Relaxed structures from a DFT study of HfCl4 adsorbed on amorphous Al2O3 with 7.2 F per nm²

They can include metastable forms and reference structures, such as a clean host or a free molecule. Learned potentials proposed many of the starting structures, and made any amorphous part.

A slab (Al36Cl4F8H6HfO53), relaxed in r2SCAN+rVV10 with the first 52 atoms held:
108
Lattice="10.3634 0 0 -0.0736 10.699 0 0 0 32" pbc="T T F"
H 0.559 4.656 5
H 9.607 0.713 5.199
H 5.632 10.403 5.731
O 0.467 5.129 5.829
O 9.748 10.666 5.761
H 9.216 6.821 6.071
O 5.081 10.394 6.52
H 5.85 3.325 6.611
H 1.074 0.032 6.696
O 8.667 6.339 6.703
O 9.895 2.857 6.856
O 7.309 9.059 6.923
O 7.394 1.112 7.008
O 5.21 2.731 7.013
O 2.407 3.369 7.13
Al 9.449 4.684 7.081
Al 1.776 5.05 7.104
O 2.843 6.349 7.106
Al 8.641 10.293 7.097
O 1.708 0.529 7.281
Al 1.059 2.227 7.485
Al 5.694 1.061 7.626
O 7.882 4.029 7.639
O 9.609 8.793 7.656
Al 8.473 2.212 7.85
Al 5.698 9.097 7.78
Al 8.071 7.673 7.858
O 3.776 9.044 8.201
Al 3.864 3.176 8.336
O 0.419 4.942 8.326
O 9.387 0.712 8.424
Al 3.141 7.388 8.432
O 4.031 1.361 8.509
O 6.329 7.542 8.528
Al 2.936 10.63 8.5
O 5.972 10.427 8.972
Al 6.879 4.149 9.114
O 0.801 2.328 9.245
O 5.134 4.168 9.174
Al 10.305 8.272 9.16
O 1.593 7.613 9.329
O 9.011 7.104 9.36
O 7.605 2.534 9.503
O 2.728 4.054 9.619
Al 0.226 0.58 9.739
O 4.096 6.629 9.674
Al 0.954 4.024 9.782
O 1.936 10.629 9.955
O 7.274 5.504 10.122
Al 5.875 6.843 10.183
O 9.971 9.604 10.252
Al 4.009 4.947 10.604
Al 8.878 5.948 10.683
Al 5.873 10.111 10.671
O 10.055 4.606 10.877
Al 8.126 1.869 11.059
Al 2.007 7.183 11.058
O 9.795 1.264 11.246
O 6.356 8.412 11.199
O 6.926 0.651 11.448
O 2.508 5.551 11.629
O 5.229 5.762 11.625
O 4.436 10.577 11.628
O 0.319 7.424 11.653
Al 2.587 10.453 11.673
Al 10.115 9.139 11.897
O 2.768 8.514 11.966
O 7.973 3.298 12.082
O 2.259 1.479 12.241
O 4.995 2.761 12.33
O 8.595 5.942 12.49
O 0.917 10.191 12.601
Al 9.527 4.292 12.677
Al 0.444 1.205 12.81
Al 5.7 0.7 12.901
O 8.868 8.536 12.941
Al 7.088 8.555 12.933
F 0.367 3.016 12.951
Al 3.478 2.34 13.142
Al 6.521 3.249 13.155
Al 5.168 6.08 13.342
Al 2.222 5.226 13.442
O 0.495 5.44 13.449
Al 9.969 6.989 13.366
O 6.582 10.044 13.639
Al 2.784 8.139 13.713
O 3.504 6.512 13.811
O 6.516 7.136 13.781
F 4.269 0.989 13.96
O 9.402 1.24 14.014
O 6.734 1.743 13.993
O 2.815 3.694 14.02
O 6.147 4.75 13.992
Al 7.673 5.703 14.119
F 1.081 7.879 14.143
O 8.635 4.144 14.34
F 3.575 9.256 14.597
Al 7.824 0.446 14.65
F 8.937 6.723 14.854
Al 9.23 2.675 15.092
Cl 1.826 1.044 15.36
F 8.217 9.924 15.677
F 0.221 3.297 15.918
F 8.153 1.821 16.098
Hf 2.394 3.246 16.266
Cl 2.047 5.625 16.264
Cl 4.718 3.033 16.445
Cl 1.912 2.828 18.492

A slab (Al36Cl4F8H6HfO53), relaxed in r2SCAN+rVV10 with the first 52 atoms held:
108
Lattice="10.3634 0 0 -0.0736 10.699 0 0 0 32" pbc="T T F"
H 0.559 4.656 5
H 9.607 0.713 5.199
H 5.632 10.403 5.731
O 0.467 5.129 5.829
O 9.748 10.666 5.761
H 9.216 6.821 6.071
O 5.081 10.394 6.52
H 5.85 3.325 6.611
H 1.074 0.032 6.696
O 8.667 6.339 6.703
O 9.895 2.857 6.856
O 7.309 9.059 6.923
O 7.394 1.112 7.008
O 5.21 2.731 7.013
O 2.407 3.369 7.13
Al 9.449 4.684 7.081
Al 1.776 5.05 7.104
O 2.843 6.349 7.106
Al 8.641 10.293 7.097
O 1.708 0.529 7.281
Al 1.059 2.227 7.485
Al 5.694 1.061 7.626
O 7.882 4.029 7.639
O 9.609 8.793 7.656
Al 8.473 2.212 7.85
Al 5.698 9.097 7.78
Al 8.071 7.673 7.858
O 3.776 9.044 8.201
Al 3.864 3.176 8.336
O 0.419 4.942 8.326
O 9.387 0.712 8.424
Al 3.141 7.388 8.432
O 4.031 1.361 8.509
O 6.329 7.542 8.528
Al 2.936 10.63 8.5
O 5.972 10.427 8.972
Al 6.879 4.149 9.114
O 0.801 2.328 9.245
O 5.134 4.168 9.174
Al 10.305 8.272 9.16
O 1.593 7.613 9.329
O 9.011 7.104 9.36
O 7.605 2.534 9.503
O 2.728 4.054 9.619
Al 0.226 0.58 9.739
O 4.096 6.629 9.674
Al 0.954 4.024 9.782
O 1.936 10.629 9.955
O 7.274 5.504 10.122
Al 5.875 6.843 10.183
O 9.971 9.604 10.252
Al 4.009 4.947 10.604
Al 8.881 5.932 10.711
Al 5.888 10.105 10.678
O 10.066 4.589 10.902
Al 2.008 7.236 11.032
Al 8.132 1.853 11.053
O 9.81 1.27 11.231
O 6.338 8.388 11.192
O 7.009 0.571 11.47
O 2.485 5.625 11.536
O 5.219 5.71 11.641
O 0.313 7.432 11.623
Al 2.602 10.431 11.686
O 4.46 10.562 11.656
Al 10.088 9.141 11.895
O 2.784 8.529 11.962
O 8.046 3.242 12.141
O 2.289 1.432 12.329
O 5.212 2.504 12.315
O 8.632 5.904 12.553
O 0.911 10.174 12.588
Al 0.442 1.185 12.76
Al 9.535 4.274 12.755
Al 5.735 0.705 12.928
Al 7.058 8.48 12.912
O 8.844 8.521 12.922
F 0.376 2.972 13.005
Al 3.604 2.329 13.064
Al 6.624 3.175 13.221
Al 2.271 5.227 13.283
Al 10.002 6.942 13.281
Al 5.153 5.956 13.377
O 0.552 5.412 13.481
O 3.199 3.868 13.605
Al 2.799 8.141 13.708
O 6.601 9.987 13.667
O 3.489 6.52 13.845
O 6.509 7.058 13.764
O 9.479 1.09 14.034
O 6.157 4.647 14.037
F 4.272 1.031 14.056
O 6.821 1.67 14.079
F 1.094 7.848 14.08
O 8.695 4.082 14.467
Al 7.62 5.648 14.459
Al 7.888 0.34 14.635
F 3.486 9.326 14.593
F 9.111 6.886 14.867
Al 9.343 2.549 15.165
F 8.133 9.574 15.642
F 0.424 2.822 15.902
F 8.27 1.513 16.107
Cl 7.12 6.258 16.605
Cl 0.529 9.498 16.594
Hf 9.068 8.062 16.901
Cl 0.034 6.307 17.648
Cl 8.081 8.842 18.816

A slab (Al36Cl4F8H6HfO53), relaxed in r2SCAN+rVV10 with the first 52 atoms held:
108
Lattice="10.3634 0 0 -0.0736 10.699 0 0 0 32" pbc="T T F"
H 0.559 4.656 5
H 9.607 0.713 5.199
H 5.632 10.403 5.731
O 0.467 5.129 5.829
O 9.748 10.666 5.761
H 9.216 6.821 6.071
O 5.081 10.394 6.52
H 5.85 3.325 6.611
H 1.074 0.032 6.696
O 8.667 6.339 6.703
O 9.895 2.857 6.856
O 7.309 9.059 6.923
O 7.394 1.112 7.008
O 5.21 2.731 7.013
O 2.407 3.369 7.13
Al 9.449 4.684 7.081
Al 1.776 5.05 7.104
O 2.843 6.349 7.106
Al 8.641 10.293 7.097
O 1.708 0.529 7.281
Al 1.059 2.227 7.485
Al 5.694 1.061 7.626
O 7.882 4.029 7.639
O 9.609 8.793 7.656
Al 8.473 2.212 7.85
Al 5.698 9.097 7.78
Al 8.071 7.673 7.858
O 3.776 9.044 8.201
Al 3.864 3.176 8.336
O 0.419 4.942 8.326
O 9.387 0.712 8.424
Al 3.141 7.388 8.432
O 4.031 1.361 8.509
O 6.329 7.542 8.528
Al 2.936 10.63 8.5
O 5.972 10.427 8.972
Al 6.879 4.149 9.114
O 0.801 2.328 9.245
O 5.134 4.168 9.174
Al 10.305 8.272 9.16
O 1.593 7.613 9.329
O 9.011 7.104 9.36
O 7.605 2.534 9.503
O 2.728 4.054 9.619
Al 0.226 0.58 9.739
O 4.096 6.629 9.674
Al 0.954 4.024 9.782
O 1.936 10.629 9.955
O 7.274 5.504 10.122
Al 5.875 6.843 10.183
O 9.971 9.604 10.252
Al 4.009 4.947 10.604
Al 8.874 5.957 10.71
Al 5.92 10.042 10.653
O 10.041 4.595 10.858
Al 8.137 1.802 11.032
Al 1.976 7.258 11.041
O 9.816 1.236 11.247
O 6.346 8.365 11.236
O 7.024 0.508 11.478
O 2.461 5.65 11.478
O 5.221 5.721 11.627
O 0.299 7.435 11.644
O 4.469 10.491 11.62
Al 2.582 10.402 11.709
Al 10.059 9.13 11.9
O 2.758 8.526 12.007
O 8.089 3.138 12.159
O 2.377 1.368 12.459
O 8.622 5.891 12.513
O 5.406 2.303 12.588
O 0.875 10.178 12.59
Al 9.57 4.281 12.668
Al 0.464 1.195 12.795
F 0.467 3.001 12.812
Al 5.676 0.537 12.876
O 8.815 8.478 12.897
Al 7.058 8.464 13.001
Al 3.704 2.259 13.216
Al 2.282 5.203 13.201
O 3.374 3.913 13.28
Al 9.96 6.937 13.346
Al 6.813 3.089 13.373
O 0.578 5.415 13.438
Al 5.148 5.891 13.371
Al 2.76 8.084 13.747
O 6.669 10.063 13.72
O 3.471 6.471 13.839
O 6.229 4.612 13.949
O 6.469 7.042 13.852
F 4.335 0.823 14.099
O 9.554 1.243 14.148
F 1.054 7.854 14.145
O 8.801 4.098 14.349
Al 7.67 5.622 14.427
O 7.075 1.902 14.69
F 3.483 9.213 14.677
Al 8 0.261 14.761
F 9.013 6.727 14.861
Al 9.651 2.756 15.124
F 8.826 9.671 15.329
F 0.895 3.023 15.448
Cl 4.353 2.951 16.214
F 8.785 2.514 16.612
Hf 6.62 2.592 16.721
Cl 7.169 5.135 16.659
Cl 6.807 0.158 16.889
Cl 6.573 2.729 19.034

A slab (Al36Cl4F8H6HfO53), relaxed in r2SCAN+rVV10 with the first 52 atoms held:
108
Lattice="10.3634 0 0 -0.0736 10.699 0 0 0 32" pbc="T T F"
H 0.559 4.656 5
H 9.607 0.713 5.199
H 5.632 10.403 5.731
O 0.467 5.129 5.829
O 9.748 10.666 5.761
H 9.216 6.821 6.071
O 5.081 10.394 6.52
H 5.85 3.325 6.611
H 1.074 0.032 6.696
O 8.667 6.339 6.703
O 9.895 2.857 6.856
O 7.309 9.059 6.923
O 7.394 1.112 7.008
O 5.21 2.731 7.013
O 2.407 3.369 7.13
Al 9.449 4.684 7.081
Al 1.776 5.05 7.104
O 2.843 6.349 7.106
Al 8.641 10.293 7.097
O 1.708 0.529 7.281
Al 1.059 2.227 7.485
Al 5.694 1.061 7.626
O 7.882 4.029 7.639
O 9.609 8.793 7.656
Al 8.473 2.212 7.85
Al 5.698 9.097 7.78
Al 8.071 7.673 7.858
O 3.776 9.044 8.201
Al 3.864 3.176 8.336
O 0.419 4.942 8.326
O 9.387 0.712 8.424
Al 3.141 7.388 8.432
O 4.031 1.361 8.509
O 6.329 7.542 8.528
Al 2.936 10.63 8.5
O 5.972 10.427 8.972
Al 6.879 4.149 9.114
O 0.801 2.328 9.245
O 5.134 4.168 9.174
Al 10.305 8.272 9.16
O 1.593 7.613 9.329
O 9.011 7.104 9.36
O 7.605 2.534 9.503
O 2.728 4.054 9.619
Al 0.226 0.58 9.739
O 4.096 6.629 9.674
Al 0.954 4.024 9.782
O 1.936 10.629 9.955
O 7.274 5.504 10.122
Al 5.875 6.843 10.183
O 9.971 9.604 10.252
Al 4.009 4.947 10.604
Al 8.881 5.932 10.711
Al 5.888 10.105 10.678
O 10.066 4.589 10.902
Al 2.009 7.237 11.032
Al 8.132 1.853 11.054
O 9.81 1.27 11.231
O 6.337 8.388 11.192
O 7.009 0.571 11.47
O 2.485 5.626 11.536
O 5.219 5.71 11.641
O 0.314 7.433 11.624
Al 2.602 10.431 11.686
O 4.46 10.562 11.656
Al 10.088 9.141 11.895
O 2.784 8.53 11.962
O 8.046 3.242 12.141
O 2.289 1.432 12.329
O 5.212 2.505 12.315
O 8.633 5.905 12.552
O 0.911 10.174 12.588
Al 0.442 1.185 12.76
Al 9.535 4.274 12.755
Al 5.735 0.705 12.928
Al 7.058 8.48 12.912
O 8.844 8.521 12.922
F 0.376 2.972 13.006
Al 3.604 2.329 13.064
Al 6.624 3.176 13.222
Al 2.271 5.228 13.283
Al 10.002 6.942 13.28
Al 5.153 5.956 13.378
O 0.552 5.413 13.48
O 3.199 3.868 13.604
Al 2.799 8.141 13.708
O 6.601 9.987 13.667
O 3.489 6.52 13.845
O 6.509 7.058 13.765
O 9.478 1.09 14.033
O 6.157 4.648 14.038
F 4.272 1.031 14.056
O 6.821 1.671 14.079
F 1.094 7.848 14.08
O 8.695 4.082 14.467
Al 7.619 5.649 14.462
Al 7.887 0.34 14.634
F 3.486 9.326 14.594
F 9.112 6.886 14.866
Al 9.344 2.549 15.164
F 8.131 9.574 15.642
F 0.424 2.821 15.902
F 8.27 1.513 16.107
Cl 7.127 6.258 16.609
Cl 0.526 9.515 16.584
Hf 9.076 8.066 16.897
Cl 0.056 6.317 17.631
Cl 8.096 8.837 18.82

A slab (Al36Cl4F8H6HfO53), relaxed in r2SCAN+rVV10 with the first 52 atoms held:
108
Lattice="10.3634 0 0 -0.0736 10.699 0 0 0 32" pbc="T T F"
H 0.559 4.656 5
H 9.607 0.713 5.199
H 5.632 10.403 5.731
O 0.467 5.129 5.829
O 9.748 10.666 5.761
H 9.216 6.821 6.071
O 5.081 10.394 6.52
H 5.85 3.325 6.611
H 1.074 0.032 6.696
O 8.667 6.339 6.703
O 9.895 2.857 6.856
O 7.309 9.059 6.923
O 7.394 1.112 7.008
O 5.21 2.731 7.013
O 2.407 3.369 7.13
Al 9.449 4.684 7.081
Al 1.776 5.05 7.104
O 2.843 6.349 7.106
Al 8.641 10.293 7.097
O 1.708 0.529 7.281
Al 1.059 2.227 7.485
Al 5.694 1.061 7.626
O 7.882 4.029 7.639
O 9.609 8.793 7.656
Al 8.473 2.212 7.85
Al 5.698 9.097 7.78
Al 8.071 7.673 7.858
O 3.776 9.044 8.201
Al 3.864 3.176 8.336
O 0.419 4.942 8.326
O 9.387 0.712 8.424
Al 3.141 7.388 8.432
O 4.031 1.361 8.509
O 6.329 7.542 8.528
Al 2.936 10.63 8.5
O 5.972 10.427 8.972
Al 6.879 4.149 9.114
O 0.801 2.328 9.245
O 5.134 4.168 9.174
Al 10.305 8.272 9.16
O 1.593 7.613 9.329
O 9.011 7.104 9.36
O 7.605 2.534 9.503
O 2.728 4.054 9.619
Al 0.226 0.58 9.739
O 4.096 6.629 9.674
Al 0.954 4.024 9.782
O 1.936 10.629 9.955
O 7.274 5.504 10.122
Al 5.875 6.843 10.183
O 9.971 9.604 10.252
Al 4.009 4.947 10.604
Al 5.963 10.036 10.629
Al 8.873 5.943 10.67
O 10.013 4.593 10.829
Al 8.16 1.793 11.048
Al 1.939 7.333 11.036
O 6.419 8.393 11.225
O 9.839 1.212 11.306
O 2.353 5.743 11.393
O 7.051 0.48 11.508
O 4.487 10.482 11.541
O 5.286 5.844 11.585
O 0.275 7.513 11.672
Al 2.616 10.39 11.677
Al 10.037 9.213 11.931
O 2.787 8.54 12.005
O 8.169 3.117 12.225
O 3.636 3.958 12.251
O 2.476 1.372 12.362
O 8.681 5.902 12.499
F 0.619 3.054 12.602
Al 9.684 4.274 12.644
O 0.921 10.204 12.591
O 5.511 2.273 12.679
Al 5.614 0.499 12.819
Al 0.687 1.26 12.792
Al 2.389 5.025 13.031
Al 7.075 8.519 12.967
O 8.841 8.564 13.014
Al 3.731 2.407 13.078
Al 5.211 5.91 13.304
Al 10.107 6.932 13.338
Al 6.852 3.082 13.419
O 0.651 5.369 13.384
Al 2.933 7.97 13.696
O 3.522 6.294 13.772
O 6.552 7.051 13.791
O 6.521 10.022 13.781
F 4.324 0.824 14.04
O 6.29 4.643 13.997
Al 7.768 5.698 14.088
F 1.209 7.767 14.137
F 4.202 8.806 14.338
O 8.816 4.148 14.377
O 10.332 1.479 14.467
O 7.419 1.85 14.621
F 9.057 6.698 14.837
Cl 2.79 3.423 14.854
Al 9.022 2.536 14.99
Al 7.151 0.175 15.23
F 8.695 10.391 15.591
Cl 2.062 10.067 15.675
Hf 0.299 0.544 16.479
F 6.214 0.083 16.565
F 9.173 2.158 16.654
Cl 1.541 2.052 17.726
Cl 9.905 9.839 18.201
